Relaxed structures: R-3c Al2O3(01-12) on P3121 AlAsO4(01-12)

3 cells of Al2O3(01-12) on 1 of AlAsO4(01-12), with [01-1-1] along [2-1-10]; the film is strained by −0.9% and −3.0% in the plane and +1.7% along its normal. The learned potential PET-MAD placed the film on the substrate, for up to three pairs of terminations. DFT then relaxed up to 6 Å on each side of the interface, with the rest of the substrate held and the rest of the film rigid, and the same atoms of each slab alone.

The strained slab of R-3c Al2O3(01-12) alone (60 Al and 90 O atoms), relaxed in r2SCAN+rVV10:
150
Lattice="4.9585 0 0 0 14.1191 0 0 0 30.24" pbc="T T F"
O 1.256 2.571 7.012
O 3.735 3.446 7.012
O 1.256 7.277 7.012
O 3.735 8.152 7.012
O 1.255 11.984 7.012
O 3.735 12.859 7.012
Al 4.579 1.958 7.418
Al 2.099 4.059 7.418
Al 4.579 6.664 7.418
Al 2.099 8.765 7.418
Al 4.579 11.37 7.418
Al 2.099 13.472 7.419
O 0.679 0.396 7.965
O 3.158 0.914 7.965
O 0.679 5.103 7.965
O 3.158 5.621 7.965
O 0.679 9.809 7.965
O 3.158 10.327 7.965
Al 1.76 1.818 8.748
Al 4.239 4.199 8.748
Al 1.76 6.524 8.748
Al 4.239 8.906 8.748
Al 1.76 11.23 8.748
Al 4.239 13.612 8.748
O 0.002 2.551 9.181
O 2.481 3.466 9.181
O 0.002 7.257 9.181
O 2.481 8.172 9.181
O 0.002 11.964 9.181
O 2.481 12.879 9.181
O 4.167 0.202 10.478
O 1.688 1.109 10.478
O 4.167 4.908 10.478
O 1.688 5.816 10.478
O 4.167 9.614 10.478
O 1.688 10.522 10.478
Al 4.914 1.833 10.859
Al 2.435 4.185 10.859
Al 4.914 6.539 10.859
Al 2.435 8.891 10.859
Al 4.914 11.245 10.859
Al 2.435 13.598 10.859
O 3.516 2.747 11.597
O 1.037 3.271 11.596
O 3.516 7.453 11.597
O 1.037 7.977 11.596
O 3.516 12.159 11.597
O 1.037 12.684 11.596
Al 2.117 1.835 12.32
Al 4.596 4.182 12.321
Al 2.117 6.541 12.32
Al 4.596 8.889 12.321
Al 2.117 11.247 12.32
Al 4.596 13.595 12.321
O 2.86 0.197 12.67
O 0.382 1.115 12.668
O 2.86 4.904 12.67
O 0.382 5.821 12.668
O 2.86 9.61 12.67
O 0.382 10.527 12.668
O 2.034 2.552 14.028
O 4.516 3.464 14.031
O 2.034 7.258 14.028
O 4.516 8.17 14.031
O 2.034 11.964 14.028
O 4.516 12.877 14.031
Al 0.304 1.828 14.378
Al 2.779 4.187 14.378
Al 0.304 6.534 14.378
Al 2.779 8.893 14.378
Al 0.304 11.24 14.378
Al 2.779 13.599 14.378
O 1.381 0.391 15.116
O 3.859 0.917 15.11
O 1.381 5.097 15.116
O 3.859 5.623 15.11
O 1.381 9.803 15.116
O 3.859 10.329 15.11
Al 2.459 1.829 15.852
Al 4.938 4.188 15.851
Al 2.459 6.535 15.852
Al 4.938 8.894 15.851
Al 2.459 11.242 15.852
Al 4.938 13.601 15.851
O 0.722 2.55 16.201
O 3.203 3.468 16.199
O 0.722 7.257 16.201
O 3.203 8.174 16.199
O 0.722 11.963 16.201
O 3.203 12.881 16.199
O 4.855 0.199 17.559
O 2.378 1.111 17.562
O 4.855 4.905 17.559
O 2.378 5.817 17.562
O 4.855 9.611 17.559
O 2.378 10.523 17.562
Al 0.642 1.833 17.909
Al 3.125 4.181 17.909
Al 0.642 6.54 17.909
Al 3.125 8.887 17.909
Al 0.642 11.246 17.909
Al 3.125 13.594 17.909
O 4.202 2.744 18.647
O 1.721 3.27 18.641
O 4.202 7.45 18.647
O 1.721 7.976 18.641
O 4.202 12.156 18.647
O 1.721 12.683 18.641
Al 2.8 1.831 19.38
Al 0.323 4.183 19.38
Al 2.8 6.538 19.38
Al 0.323 8.889 19.38
Al 2.8 11.244 19.38
Al 0.323 13.595 19.38
O 3.548 0.201 19.754
O 1.068 1.107 19.753
O 3.548 4.907 19.754
O 1.068 5.814 19.753
O 3.548 9.614 19.754
O 1.068 10.52 19.753
O 2.752 2.55 21.055
O 0.273 3.463 21.054
O 2.752 7.256 21.055
O 0.273 8.169 21.054
O 2.752 11.963 21.055
O 0.273 12.875 21.054
Al 0.995 1.814 21.486
Al 3.475 4.2 21.487
Al 0.995 6.521 21.486
Al 3.475 8.906 21.487
Al 0.995 11.227 21.486
Al 3.475 13.612 21.487
O 2.079 0.395 22.276
O 4.557 0.912 22.275
O 2.079 5.101 22.276
O 4.557 5.619 22.275
O 2.079 9.807 22.276
O 4.557 10.325 22.275
Al 3.137 1.958 22.815
Al 0.659 4.055 22.815
Al 3.137 6.664 22.815
Al 0.659 8.761 22.815
Al 3.137 11.37 22.815
Al 0.659 13.467 22.815
O 1.506 2.569 23.227
O 3.985 3.443 23.227
O 1.506 7.275 23.227
O 3.985 8.149 23.227
O 1.506 11.982 23.227
O 3.985 12.855 23.227
